Relaxed surfaces of Cs2HgSnS4 (P21/c)

Miller indices refer to the conventional cell with roughly a = 11.0 Å, b = 7.3 Å, c = 15.6 Å, beta = 123.2°. A slab's termination, or an adsorbate's site, needn't be the most stable one. Unless it was free, the lattice is the bulk crystal's, which may come from another functional.

A (11-1) slab (16 Cs, 8 Hg, 32 S and 8 Sn atoms), relaxed in r2SCAN+rVV10 with the first 26 atoms held:
64
Lattice="13.2099 0 0 2.0442 13.1052 0 0 0 28.6435" pbc="T T F"
Sn 11.586 4.039 12.052
S 6.433 2.188 12.293
Hg 10.92 7.509 12.432
S 14.017 8.747 12.358
S 11.117 1.804 12.537
Cs 7.744 5.43 12.785
Cs 10.449 12.402 12.805
Cs 2.075 11.997 12.914
S 2.674 1.966 12.971
Hg 6.003 13.078 12.981
S 7.243 11.084 13.168
S 11.233 5.667 13.893
Cs 5.373 8.356 14.252
Cs 1.759 6.016 14.391
S 9.11 8.705 14.75
S 13.099 3.288 15.476
Hg 1.13 1.294 15.663
Cs 5.058 2.376 15.729
S 4.458 12.406 15.672
Cs 9.894 1.97 15.838
Cs 12.598 8.942 15.859
S 9.225 12.568 16.107
Hg 9.422 6.863 16.211
S 6.325 5.625 16.286
S 13.909 12.184 16.351
Sn 8.756 10.333 16.591
Cs 9.494 7.748 8.409
S 13.165 8.172 8.652
S 3.948 2.669 9.343
Hg 5.013 0.568 9.511
S 8.489 11.789 9.515
Cs 8.911 1.722 9.768
Cs 0.721 1.229 9.877
Cs 3.5 8.229 9.939
Hg 13.339 6.289 10.075
S 13.197 11.995 10.06
S 10.343 4.983 10.251
S 4.783 11.605 10.383
Sn 12.844 9.747 10.54
S 6.883 8.17 10.599
Sn 6.848 10.489 10.829
S 10.487 9.419 11.129
S 0.7 4.407 11.38
Sn 4.39 3.255 11.69
S 4.306 5.544 12.121
S 2.826 8.828 16.522
Sn 2.742 11.117 16.954
S 6.432 9.965 17.263
S 9.856 4.953 17.515
Sn 13.495 3.883 17.815
S 13.459 6.202 18.044
Sn 7.498 4.625 18.104
S 2.35 2.767 18.26
S 10 9.389 18.393
S 7.146 2.377 18.584
Hg 7.004 8.083 18.569
Cs 3.633 6.144 18.705
Cs 4.368 0.038 18.766
Cs 11.431 12.65 18.876
Hg 13.285 0.699 19.132
S 11.854 2.584 19.129
S 3.185 11.703 19.301
S 7.178 6.2 19.992
Cs 10.848 6.624 20.234

A (100) slab (16 Cs, 8 Hg, 32 S and 8 Sn atoms), relaxed in r2SCAN+rVV10 with the first 20 atoms held:
64
Lattice="7.3242 0 0 0 15.5812 0 0 0 32.2816" pbc="T T F"
Sn 0.727 6.754 13.342
Sn 2.935 14.545 13.342
Cs 4.62 4.397 14.217
Cs 6.366 12.187 14.217
S 3.701 0.985 14.352
S 7.285 8.775 14.352
S 1.195 4.991 14.798
S 2.467 12.781 14.798
Cs 0.078 1.544 14.895
Cs 3.584 9.335 14.895
Cs 7.246 6.969 17.386
Cs 3.74 14.759 17.386
S 6.13 3.522 17.484
S 4.857 11.313 17.484
S 3.623 7.528 17.93
S 0.039 15.319 17.93
Cs 2.704 4.116 18.065
Cs 0.958 11.907 18.065
Sn 6.597 1.759 18.94
Sn 4.389 9.549 18.94
Cs 7.092 0.797 8.247
S 4.666 5.233 8.166
Cs 3.895 8.587 8.247
S 6.32 13.024 8.166
S 3.476 1.407 8.845
S 0.186 9.197 8.845
Cs 0.757 5.769 8.924
Cs 2.905 13.56 8.924
Sn 4.232 3.515 9.671
Sn 6.755 11.305 9.671
S 6.186 2.83 11.077
S 4.8 10.621 11.077
S 2.586 4.115 11.372
S 1.076 11.906 11.372
Hg 5.32 0.663 11.513
Hg 5.666 8.454 11.513
Hg 1.905 1.867 11.577
Hg 1.758 9.658 11.577
S 6.268 6.187 11.779
S 4.719 13.978 11.779
S 2.611 7.467 11.895
S 1.051 15.258 11.895
S 4.713 1.046 20.387
S 6.274 8.836 20.387
S 1.056 2.326 20.502
S 2.606 10.116 20.502
Hg 5.42 6.646 20.704
Hg 5.567 14.437 20.704
Hg 1.658 0.059 20.769
Hg 2.004 7.85 20.769
S 4.738 4.398 20.91
S 6.248 12.189 20.91
S 1.138 5.683 21.204
S 2.524 13.473 21.204
Sn 3.093 4.998 22.611
Sn 0.57 12.789 22.611
Cs 6.567 2.744 23.358
S 3.848 7.106 23.437
Cs 4.42 10.534 23.358
S 7.138 14.897 23.437
Cs 0.233 7.716 24.034
Cs 3.429 15.507 24.034
S 2.658 3.28 24.115
S 1.004 11.07 24.115

A (10-2) slab (16 Cs, 8 Hg, 32 S and 8 Sn atoms), relaxed in r2SCAN+rVV10 with the first 32 atoms held:
64
Lattice="7.3242 0 0 0 18.7294 0 0 0 32.2309" pbc="T T F"
Cs 0.958 1.024 12.516
Cs 2.704 10.389 12.516
S 2.467 4.397 12.758
S 1.195 13.762 12.758
S 4.668 7.623 13.318
S 6.319 16.988 13.318
Sn 2.935 6.16 14.215
Sn 0.727 15.525 14.215
S 1.075 7.739 14.673
S 2.587 17.104 14.673
Cs 3.74 2.229 15.189
Cs 7.246 11.593 15.189
Hg 5.373 8.284 15.466
Hg 5.613 17.649 15.466
S 0.039 1.801 15.841
S 3.623 11.165 15.841
S 3.701 5.55 16.39
S 7.285 14.914 16.39
Hg 1.951 8.431 16.765
Hg 1.711 17.795 16.765
Cs 0.078 5.122 17.042
Cs 3.584 14.486 17.042
S 6.25 8.976 17.558
S 4.737 18.341 17.558
Sn 6.597 1.19 18.016
Sn 4.389 10.555 18.016
S 2.656 9.091 18.913
S 1.006 18.456 18.913
S 6.13 2.953 19.473
S 4.857 12.318 19.473
Cs 4.62 6.326 19.715
Cs 6.366 15.691 19.715
S 2.545 1.178 8.687
S 1.117 10.542 8.687
S 5.061 7.982 9.13
Hg 3.018 9.169 9.051
S 5.925 17.347 9.13
Hg 0.645 18.534 9.051
Cs 3.044 4.846 9.458
Cs 0.618 14.211 9.458
Sn 6.888 9.296 10.204
Sn 4.098 18.66 10.204
S 1.075 7.576 10.852
S 2.587 16.941 10.852
S 4.9 1.632 11.616
S 6.086 10.997 11.616
Cs 6.417 4.979 12.123
Cs 4.569 14.343 12.123
Cs 2.755 2.371 20.107
Cs 0.907 11.736 20.107
S 1.238 5.718 20.615
S 2.424 15.083 20.615
S 6.249 9.139 21.379
S 4.737 18.503 21.379
Sn 0.436 7.419 22.027
Sn 3.226 16.784 22.027
Cs 6.706 2.504 22.772
Cs 4.28 11.868 22.772
S 2.263 8.733 23.1
S 1.399 18.098 23.1
Hg 4.307 7.546 23.18
Hg 6.68 16.911 23.18
S 6.207 6.173 23.544
S 4.78 15.537 23.544

A (001) slab (8 Cs, 4 Hg, 16 S and 4 Sn atoms), relaxed in r2SCAN+rVV10 with the first 14 atoms held:
32
Lattice="7.3242 0 0 0 10.9936 0 0 0 28.3791" pbc="T T F"
S 1.006 9.373 11.67
S 0.039 5.746 12.433
Cs 3.74 4.985 12.603
S 4.737 8.513 12.723
S 2.467 1.735 12.84
Cs 6.366 0.924 13.018
Hg 1.711 8.353 13.672
Hg 5.613 7.553 14.707
Cs 0.958 3.989 15.361
S 4.857 3.177 15.54
S 2.587 7.394 15.656
Cs 3.584 10.922 15.776
S 7.285 10.161 15.946
S 6.319 6.533 16.709
S 1.324 0.921 8.725
Cs 2.642 8.199 8.774
S 6.236 7.622 8.997
Cs 7.279 4.233 9.2
Hg 6.556 0.214 9.447
S 3.813 3.573 9.543
S 4.431 10.656 10.214
Sn 2.959 1.62 10.52
Sn 6.598 7.694 11.304
Sn 0.726 8.212 17.076
Sn 4.365 3.292 17.859
S 2.894 5.25 18.165
S 3.511 1.34 18.836
Hg 0.768 4.699 18.933
Cs 0.045 0.68 19.179
S 1.088 8.285 19.382
Cs 4.682 7.707 19.605
S 6 3.992 19.654

A (011) slab (16 Cs, 8 Hg, 32 S and 8 Sn atoms), relaxed in r2SCAN+rVV10 with the first 28 atoms held:
64
Lattice="10.9936 0 0 2.4564 14.9511 0 0 0 29.9107" pbc="T T F"
Sn 1.483 3.179 12.547
S 10.161 9.326 12.589
S 3.436 1.812 12.658
Hg 8.353 6.486 13.001
Cs 3.989 8.327 13.172
S 1.735 5.39 13.252
S 4.244 12.705 13.3
Hg 3.285 14.864 13.508
Sn 8.208 9.942 13.814
S 10.802 2.004 13.874
Cs 11.71 12.112 14.11
Cs 4.985 4.56 14.246
S 7.446 0.268 14.575
S 7.394 7.786 14.737
S 8.513 4.177 15.174
S 8.46 11.695 15.336
Cs 10.922 7.402 15.664
Cs 6.653 14.801 15.801
S 5.104 9.959 16.037
Sn 7.698 2.02 16.096
Hg 4.084 12.05 16.403
S 3.125 14.208 16.61
Cs 0.924 3.635 16.739
S 3.177 6.573 16.658
Hg 7.553 5.477 16.91
S 5.746 2.636 17.322
S 12.471 10.15 17.253
Sn 3.429 8.784 17.364
S 7.331 3.684 8.433
S 8.502 7.68 8.752
Cs 4.147 3.794 9.565
Cs 10.66 11.099 9.602
S 4.983 13.506 9.595
Sn 7.695 5.555 9.73
Hg 1.555 0.665 10.023
S 0.732 2.875 10.203
Cs 11.811 7.181 10.415
Hg 7.417 8.881 10.489
S 2.856 10.133 10.459
Sn 3.333 12.347 10.991
S 12.416 13.772 11.004
S 5.875 6.344 11.102
Cs 8.411 1.809 11.364
S 9.403 5.073 11.439
S 6.576 10.464 12.038
Cs 7.489 13.773 12.179
Cs 10.874 13.141 17.732
S 9.331 1.498 17.872
S 6.504 6.89 18.471
Cs 7.495 10.154 18.547
S 10.031 5.618 18.809
S 5.946 13.141 18.906
Sn 4.036 14.566 18.92
Hg 8.489 3.082 19.421
S 2.057 1.83 19.452
Cs 4.095 4.782 19.496
S 4.181 9.087 19.708
Hg 3.358 11.297 19.888
Sn 8.211 6.407 20.181
Cs 5.247 0.863 20.308
Cs 11.76 8.169 20.345
S 2.386 13.407 20.316
S 7.404 4.282 21.159
S 8.575 8.278 21.478

A (10-2) slab (16 Cs, 8 Hg, 32 S and 8 Sn atoms), relaxed in r2SCAN+rVV10 with the first 28 atoms held:
64
Lattice="7.3242 0 0 0 18.7294 0 0 0 31.2302" pbc="T T F"
Hg 1.711 6.96 12.44
Hg 1.951 16.325 12.44
Cs 3.584 3.652 12.716
Cs 0.078 13.016 12.716
S 4.737 7.506 13.232
S 6.25 16.871 13.232
Sn 6.597 9.085 13.691
Sn 4.389 18.449 13.691
S 1.006 7.621 14.588
S 2.656 16.986 14.588
S 4.857 1.483 15.147
S 6.13 10.848 15.147
Cs 6.366 4.856 15.39
Cs 4.62 14.221 15.39
Cs 0.958 1.024 15.841
Cs 2.704 10.389 15.841
S 2.467 4.397 16.083
S 1.195 13.762 16.083
S 4.668 7.623 16.643
S 6.319 16.988 16.643
Sn 2.935 6.16 17.54
Sn 0.727 15.525 17.54
S 1.075 7.739 17.998
S 2.587 17.104 17.998
Cs 3.74 2.229 18.514
Cs 7.246 11.593 18.514
Hg 5.373 8.284 18.791
Hg 5.613 17.649 18.791
Cs 0.834 9.005 8.392
Cs 2.828 18.369 8.392
S 1.406 2.819 8.696
S 2.256 12.184 8.696
S 6.273 6.059 8.972
S 4.714 15.423 8.972
Sn 0.727 4.661 9.915
Sn 2.935 14.026 9.915
S 2.546 6.341 10.306
S 1.116 15.706 10.306
Hg 5.582 6.762 11.129
Hg 5.404 16.126 11.129
Cs 7.314 0.943 11.246
Cs 3.673 10.307 11.246
S 3.66 0.38 11.532
S 0.002 9.745 11.532
S 7.306 4.253 12.161
S 3.68 13.618 12.161
S 0.018 1.627 19.07
S 3.644 10.991 19.07
S 3.664 5.5 19.698
S 7.322 14.865 19.698
Cs 0.01 4.937 19.984
Cs 3.652 14.302 19.984
Hg 1.92 8.483 20.101
Hg 1.742 17.848 20.101
S 6.208 8.904 20.924
S 4.778 18.268 20.924
Sn 6.598 1.219 21.316
Sn 4.389 10.584 21.316
S 2.61 9.186 22.258
S 1.052 18.551 22.258
S 5.918 3.061 22.534
S 5.068 12.425 22.534
Cs 4.496 6.24 22.838
Cs 6.49 15.605 22.838

A (120) slab (24 Cs, 12 Hg, 48 S and 12 Sn atoms), relaxed in r2SCAN+rVV10 with the first 42 atoms held:
96
Lattice="15.5812 0 0 -3.5341 19.7976 0 0 0 28.2402" pbc="T T F"
Cs 10.503 3.896 12.031
Sn 5.293 5.579 12.059
Cs -1.627 10.466 12.241
Hg 2.36 7.567 12.326
Hg 1.897 17.561 12.289
Hg 10.15 7.656 12.549
Hg 9.687 17.65 12.512
Cs -1.907 14.75 12.597
Cs 5.078 1.523 12.807
Sn 6.754 19.638 12.779
S 7.056 4.399 13.032
S 10.542 10.932 13.044
Cs 3.311 11.48 12.952
S -0.288 18.149 12.998
S 12.309 1.062 13.117
S 7.916 8.144 13.114
S 4.545 7.627 13.246
S 11.921 17.684 13.257
Cs 0.14 1.276 14.021
S 6.758 11.803 14.026
Sn 13.084 6.396 14.11
Sn 8.521 10.277 14.13
S -0.734 4.87 14.215
Cs 5.884 15.396 14.219
S 1.479 9.045 14.995
S 6.149 18.786 14.983
S 13.688 8.529 15.126
S 9.295 15.611 15.123
S 11.062 5.741 15.196
S -1.033 12.274 15.208
S 2.778 18.321 15.243
Cs 2.712 5.193 15.288
Cs 0.945 15.149 15.433
Sn 11.317 16.833 15.461
Cs 7.931 1.922 15.643
Hg 11.454 9.017 15.691
Hg 8.383 18.821 15.728
Hg 3.664 9.106 15.914
Cs 7.651 6.206 15.999
Hg 0.593 18.91 15.952
Sn 0.731 11.094 16.181
Cs 11.102 12.777 16.21
S 1.392 6.407 8.191
Cs 1.7 12.193 8.411
S 2.814 15.623 8.391
S -0.87 9.926 8.651
Cs 3.575 2.728 8.869
Hg 3.582 6.603 9.111
Hg 0.664 16.337 9.091
Cs 4.532 18.791 9.088
Sn 0.716 8.445 9.42
S -1.598 16.833 9.592
S 5.846 6.261 9.76
S 1.232 19.368 9.777
S 2.911 9.352 9.884
S 5.234 13.346 10.637
S 1.176 0.94 10.698
Cs 6.138 9.786 10.654
Sn 3.446 14.842 10.658
Sn -0.929 18.907 10.705
Cs -0.079 4.257 10.829
S 0.105 7.555 11.631
S 1.39 14.131 11.622
S 7.509 17.576 11.589
S 12.317 7.018 11.835
S 4.099 16.895 11.809
S 8.482 0.998 11.884
S 3.245 4.368 11.873
Cs 8.606 13.822 11.915
Cs 12.999 2.85 16.325
S 9.288 9.655 16.405
S 2.778 12.305 16.367
S -2.458 15.675 16.356
S -1.609 19.576 16.431
S 4.634 2.542 16.618
S 5.918 9.117 16.609
S 10.561 18.895 16.651
Cs 6.102 12.416 17.411
S 4.848 15.733 17.543
Sn 3.419 17.563 17.535
Sn 2.578 1.831 17.583
S 0.79 3.327 17.603
Cs -0.114 6.887 17.587
S 3.113 7.321 18.356
S 0.178 10.411 18.481
S 1.257 17.103 18.463
S 4.088 19.637 18.648
Sn 5.307 8.228 18.82
Hg 5.36 0.336 19.149
Hg 2.441 10.07 19.129
Cs -2.042 17.679 19.152
Cs 2.449 13.945 19.372
S 6.894 6.747 19.589
S 3.21 1.05 19.849
Cs 4.323 4.48 19.829
S 4.632 10.266 20.049

A (10-1) slab (8 Cs, 4 Hg, 16 S and 4 Sn atoms), relaxed in r2SCAN+rVV10 with the first 10 atoms held:
32
Lattice="7.3242 0 0 0 13.2637 0 0 0 27.0287" pbc="T T F"
S 6.25 5.933 11.635
Cs 0.958 9.793 12.103
S 3.701 2.461 12.658
S 2.656 6.809 12.675
Cs 0.078 2.487 13.437
Cs 3.74 12.318 13.592
S 6.319 7.996 14.353
S 0.039 12.345 14.371
Cs 4.62 5.013 14.926
S 2.587 8.873 15.394
Cs 0.21 6.358 8.286
S 4.56 2.392 8.925
S 3.703 6.543 9.008
Cs 6.084 12.718 9.928
S 0.972 3.252 10.058
Hg 5.259 4.187 10.325
S 2.277 12.753 10.373
Sn 2.854 1.739 10.534
Sn 4.388 7.495 11.076
S 4.87 9.766 11.245
Hg 1.942 5.021 11.327
Hg 5.604 9.784 15.702
S 1.207 5.039 15.784
Sn 0.726 7.311 15.953
Sn 6.516 13.067 16.494
S 5.939 2.053 16.656
Hg 1.597 10.619 16.704
S 4.634 11.554 16.971
Cs 2.421 2.088 17.101
S 0.041 8.263 18.02
S 0.898 12.414 18.104
Cs 3.872 8.448 18.743

A (12-2) slab (32 Cs, 16 Hg, 64 S and 16 Sn atoms), relaxed in r2SCAN+rVV10 with the first 72 atoms held:
128
Lattice="17.2168 0 0 -3.1984 18.4543 0 0 0 32.2026" pbc="T T F"
Hg 15.768 5.173 12.409
Sn 12.695 6.944 12.623
Hg 14.271 14.418 12.626
S 11.92 14.712 12.739
S 8.33 4.822 12.858
Hg 5.979 5.117 12.97
Sn 7.555 12.59 12.973
Hg 4.482 14.361 13.187
S 3.657 5.385 13.262
Cs 12.005 2.533 13.565
S 11.298 8.491 13.674
Cs 0.452 17.142 13.76
Cs -0.971 8.614 13.979
S 14.163 5.597 14.103
Cs 7.704 8.625 14.12
S 1.36 11.219 14.078
S 8.84 14.298 14.149
Sn -0.434 12.697 14.285
S 5.548 17.322 14.296
S 14.19 17.328 14.366
S 14.627 11.704 14.533
S 6.052 11.71 14.604
Sn 12.035 16.334 14.615
Cs 7.095 1.952 14.779
S 0.636 4.981 14.796
S 2.761 14.734 14.751
S 10.24 17.812 14.822
Cs 15.77 1.963 14.92
Cs 11.149 11.889 15.14
S 3.501 2.086 15.226
Cs 2.794 8.044 15.335
S 11.141 5.192 15.638
Hg 7.118 14.67 15.712
Hg 8.819 5.461 15.929
Sn 4.045 16.442 15.926
S 6.469 5.755 16.042
S -0.32 14.319 16.161
Sn 2.104 3.633 16.276
Hg 14.546 14.614 16.274
Hg 16.248 5.404 16.49
S 12.225 14.882 16.565
Cs 3.355 12.03 16.868
S 2.648 17.989 16.977
Cs 12.217 8.185 17.063
Cs 7.596 18.111 17.282
S 13.126 2.262 17.381
S 5.513 15.094 17.406
Cs -0.946 18.123 17.423
S 3.388 5.34 17.452
Sn 11.331 3.74 17.588
S 0.097 8.365 17.599
S 8.739 8.37 17.67
S 9.176 2.747 17.836
S 0.601 2.753 17.907
Sn 6.583 7.377 17.918
S 14.526 5.777 18.054
S 4.789 8.855 18.125
Cs -1.555 11.449 18.083
S 9.203 14.478 18.1
Cs 7.12 11.46 18.223
Cs 5.697 2.932 18.443
S 12.068 11.583 18.529
Cs 11.361 17.541 18.638
S 2.492 14.689 18.941
Hg 1.667 5.713 19.016
Sn 15.81 7.484 19.229
Hg 0.17 14.958 19.232
S -2.181 15.252 19.345
S 11.445 5.362 19.464
Hg 9.095 5.657 19.577
Sn 10.671 13.13 19.58
Hg 7.598 14.901 19.793
S 14.827 4.234 8.226
Cs -0.416 7.315 8.908
S 0.498 1.375 8.987
S 8.007 4.492 9.025
Hg 5.716 4.957 9.304
S 3.402 5.341 9.36
Sn 16.242 2.971 9.785
Hg 13.222 4.687 9.891
Cs 9 7.599 10.522
S 0.302 4.765 10.901
Cs 4.366 17.589 10.897
Cs 12.812 17.705 10.913
S 9.924 1.548 11.02
Sn 8.184 3.109 11.034
S 14.22 7.928 11.095
Sn 3.496 6.847 11.296
S 5.673 7.822 11.273
S 6.054 2.116 11.418
S 11.458 5.241 11.361
S 14.709 2.313 11.515
S 1.681 8.292 11.549
S 6.057 13.949 11.472
Cs 2.72 2.508 11.592
Cs 12.607 10.954 11.589
Cs 3.95 10.847 11.669
S 9.005 11.124 11.906
Cs 8.252 16.989 12.136
S -0.643 14.106 12.258
S 6.792 5.969 19.945
Cs 15.113 3.085 20.067
S 14.36 8.95 20.296
Cs 2.199 9.227 20.534
Cs 10.759 9.12 20.614
Cs 3.429 17.566 20.611
S 0.092 6.126 20.731
S 4.468 11.782 20.653
S 8.657 17.761 20.688
S 11.908 14.833 20.841
S 0.095 17.959 20.785
S 0.476 12.252 20.93
Sn 2.653 13.228 20.907
S 9.146 12.147 21.108
S 16.64 0.072 21.183
Sn -2.035 16.965 21.168
Cs 10.554 2.369 21.29
Cs 1.783 2.485 21.305
S 5.847 15.31 21.301
Cs 14.366 12.476 21.68
Hg 10.144 15.387 22.311
Sn 7.124 17.104 22.418
S 2.747 14.734 22.843
Hg 0.433 15.118 22.898
S 8.85 0.245 23.216
S -1.858 15.583 23.178
Cs 6.565 12.759 23.295
S 8.539 15.84 23.977

A (021) slab (24 Cs, 12 Hg, 48 S and 12 Sn atoms), relaxed in r2SCAN+rVV10 with the first 48 atoms held:
96
Lattice="10.9936 0 0 4.9127 27.0778 0 0 0 30.1759" pbc="T T F"
Hg 8.353 11.587 12.585
Sn 8.208 15.138 12.56
S 5.634 27.064 12.593
Sn 0.973 2.301 12.757
Sn 12.477 8.266 12.923
S 12.729 10.581 13.088
Sn 10.154 22.507 13.12
Hg 10.01 26.058 13.096
Cs 6.653 20.329 13.345
Cs 5.192 3.897 13.446
S 3.436 6.964 13.353
Cs 14.373 24.228 13.364
S 8.46 17.2 13.625
S 7.394 13.26 13.965
Cs 4.985 10.009 14.249
S 8.202 23.395 14.166
S 4.077 0.717 14.317
S 14.118 19.943 14.272
S 10.802 7.438 14.49
Hg 11.822 5.319 14.627
Hg 4.084 17.796 14.579
S 5.104 15.678 14.716
S 1.788 3.172 14.935
S 11.829 22.399 14.89
Cs 10.922 13.106 14.957
S 12.617 26.799 15.041
S 8.513 9.856 15.241
S 7.446 5.916 15.581
Cs 10.714 19.219 15.76
Cs 6.446 25.965 15.842
Cs 9.253 2.787 15.862
S 12.471 16.151 15.853
Sn 5.752 0.608 16.086
S 3.177 12.534 16.118
Hg 10.809 24.136 16.11
Sn 3.429 14.849 16.283
Sn 3.94 20.815 16.449
Sn 7.698 7.978 16.646
Hg 7.553 11.528 16.622
S 15.185 23.13 16.613
Cs 4.197 5.799 16.87
Cs 11.917 9.699 16.89
S 5.892 19.513 16.879
Cs 7.649 16.445 16.971
S 6.004 2.67 17.151
S 9.85 25.808 17.491
S 5.746 8.865 17.691
Cs 7.441 22.558 17.775
S 8.351 11.698 8.198
S 7.278 7.751 8.841
Hg 7.452 13.385 9.579
Sn 7.548 9.892 9.664
Cs 4.083 8.07 9.838
Cs 11.543 11.692 9.842
S 11.683 7.433 10.727
S 6.564 15.239 10.742
S 5.708 10.909 10.819
S 2.601 3.151 11.126
Hg 1.58 5.271 11.055
S 9.31 9.809 11.399
Cs 8.467 0.654 11.622
S 10.223 14.241 11.649
S 11.034 24.407 11.75
Cs 8.415 6.614 12.095
S 9.994 20.389 12.215
Cs 11.626 17.395 12.268
S 9.995 3.606 12.43
Cs 4.046 13.335 12.431
S 6.514 13.298 17.775
S 11.721 5.483 17.864
S 2.615 1.178 18.141
Hg 1.622 3.301 18.077
S 13.29 19.977 18.072
Hg 3.338 17.862 18.168
S 10.044 12.14 18.416
S 9.328 7.91 18.499
S 4.222 15.69 18.47
Cs 13.528 25.503 18.492
S 10.004 1.605 19.208
Cs 8.498 4.644 19.212
Cs 4.121 11.465 19.301
Cs 11.801 14.937 19.368
Sn 8.224 13.245 19.549
S 5.787 25.098 19.467
Hg 8.498 9.831 19.61
Sn 0.945 0.318 19.744
Sn 1.723 6.286 20.019
S 2.135 8.578 19.988
S 3.673 4.936 20.283
S 8.596 15.384 20.329
Cs 4.963 1.777 20.425
Cs 5.353 7.885 21.011
S 7.416 11.421 21.01
S 11.066 5.473 21.639
Hg 0.968 3.295 21.667
S 1.78 1.109 21.919

A (010) slab (16 Cs, 8 Hg, 32 S and 8 Sn atoms), relaxed in r2SCAN+rVV10 with the first 34 atoms held:
64
Lattice="10.9936 0 0 2.4564 13.0342 0 0 0 32.5411" pbc="T T F"
Hg 8.353 12.517 12.488
Hg 1.628 6 12.729
S 12.729 11.684 13.245
S 4.937 1.466 13.365
S 2.648 3.997 13.434
Cs 8.258 7.688 13.481
Sn 12.477 9.411 13.712
Cs 8.465 1.586 14.361
S 10.014 4.76 14.4
S 3.436 8.274 14.479
Cs 4.985 11.448 14.518
Sn 0.973 3.623 15.167
Cs 5.192 5.346 15.398
S 10.802 9.037 15.445
S 8.513 11.568 15.514
S 0.721 1.35 15.634
Hg 11.822 7.035 16.15
Hg 5.097 0.518 16.391
S 7.446 7.867 16.907
S 1.788 5.051 17.027
S 4.077 2.52 17.096
Cs 11.917 11.863 17.144
Sn 7.698 10.14 17.375
Cs 9.253 4.931 18.024
S 7.704 1.757 18.062
S 5.746 11.277 18.141
Cs 4.197 8.103 18.18
Sn 5.752 2.894 18.829
Cs 1.533 1.171 19.06
S 9.373 10.514 19.107
S 11.662 7.983 19.176
S 6.004 5.167 19.296
Hg 8.353 12.517 19.813
Hg 1.628 6 20.053
S 8.45 11.51 8.206
Hg 5.106 0.47 9.063
S 4.165 2.528 9.722
S 7.575 7.849 9.681
Cs 11.655 11.805 9.84
Sn 7.638 10.127 10.074
Cs 9.22 5.03 10.655
S 7.812 1.744 10.844
Cs 4.388 7.888 10.881
S 5.713 11.211 10.967
Sn 5.821 2.866 11.496
Cs 1.658 1.078 11.842
S 11.714 7.976 11.804
S 9.34 10.496 11.828
S 6.108 5.093 12.121
S 12.833 11.61 20.42
S 4.989 1.459 20.737
S 2.615 3.978 20.714
Cs 8.383 7.595 20.699
Sn 12.546 9.383 21.045
S 9.981 4.694 21.574
Cs 8.656 1.371 21.66
S 3.544 8.262 21.697
Cs 4.951 11.548 21.886
Sn 0.913 3.61 22.467
Cs 4.931 5.288 22.701
S 10.89 9.046 22.82
S 0.85 1.331 22.861
Hg 11.831 6.987 23.478
S 1.725 4.992 24.335

A (11-3) slab (24 Cs, 12 Hg, 48 S and 12 Sn atoms), relaxed in r2SCAN+rVV10 with the first 64 atoms held:
96
Lattice="13.2099 0 0 -6.0775 18.8033 0 0 0 33.2674" pbc="T T F"
S 11.242 0.256 12.415
S 2.674 4.541 12.629
S 2.716 0.12 12.849
S 6.325 9.475 12.804
Hg 6.859 12.824 12.869
S -0.11 7.166 13.692
Cs 1.312 14.645 13.713
S 0.273 11.091 13.794
Hg 3.959 3.024 13.922
S 5.049 15.232 13.869
Sn -1.312 18.456 13.977
Cs 8.405 2.394 14.224
S 9.88 9.816 14.19
Sn 4.695 17.663 14.226
Cs 5.058 6.632 14.474
Cs 3.683 11.462 14.479
Cs 0.03 2.154 14.569
Cs -4.672 16.128 14.564
Cs 9.894 6.392 14.819
Sn 7.525 9.926 14.816
S 2.341 17.774 14.852
Hg 1.13 5.763 15.12
Sn 0.323 9.134 15.065
S 7.172 12.358 15.173
S -1.263 16.499 15.249
Cs -2.301 12.945 15.329
S 5.199 1.62 15.351
S 2.373 8.666 16.193
Hg 5.361 14.766 16.173
S 5.895 18.115 16.239
S 2.414 4.245 16.413
S 7.181 4.649 16.64
S 7.056 8.53 16.627
S -1.387 8.935 16.855
S 2.264 13.868 17.029
S -1.345 4.513 17.074
Hg 2.799 17.217 17.094
Cs 3.329 0.235 17.938
S 9.039 11.559 17.917
S -3.787 15.484 18.019
S 7.065 0.822 18.094
Hg -0.102 7.417 18.147
Sn 0.704 4.046 18.202
Cs 4.344 6.787 18.449
S 5.819 14.209 18.416
Sn 6.712 3.253 18.452
Cs 0.997 11.026 18.699
Cs -0.378 15.855 18.704
Cs 10.554 1.718 18.789
Cs 9.179 6.547 18.794
Cs 5.833 10.786 19.044
Sn 3.465 14.32 19.041
S 4.357 3.364 19.077
Hg -2.931 10.156 19.345
Sn -3.738 13.527 19.29
S 3.111 16.751 19.398
S 0.754 2.089 19.474
S 1.138 6.014 19.576
Cs 6.848 17.338 19.554
Hg 7.378 0.356 20.399
S -1.688 13.06 20.419
S 7.912 3.705 20.464
S -1.647 8.638 20.638
S 2.995 12.924 20.852
S -3.98 14.573 8.238
S 4.163 2.854 9.484
Cs 5.266 10.239 9.668
S 8.96 10.749 9.657
S 4.495 6.866 9.866
Sn 8.61 13.202 9.958
Cs -2.195 16.29 10.534
Cs 0.938 1.781 10.588
Cs 7.839 7.185 10.608
S 6.241 13.374 10.644
Hg 5.297 1.388 10.934
Sn 4.522 4.818 10.93
Hg 9.483 10.54 11.961
S -3.536 13.514 12.129
S 6.489 4.31 12.184
S 0.37 18.541 12.165
S 7.749 8.869 21.083
S 7.79 13.442 21.103
S -1.515 18.469 21.138
Hg 4.754 2.64 21.307
Sn 9.715 8.362 22.337
Hg 8.94 11.792 22.333
S 1.918 18.609 22.624
Cs 6.398 5.995 22.659
Cs 0.09 11.399 22.68
Cs -2.855 15.693 22.733
Sn -0.45 18.781 23.31
S 9.742 6.314 23.402
S 5.277 2.431 23.61
Cs 8.972 2.941 23.6
S -3.136 10.326 23.783
S -1.07 17.41 25.03
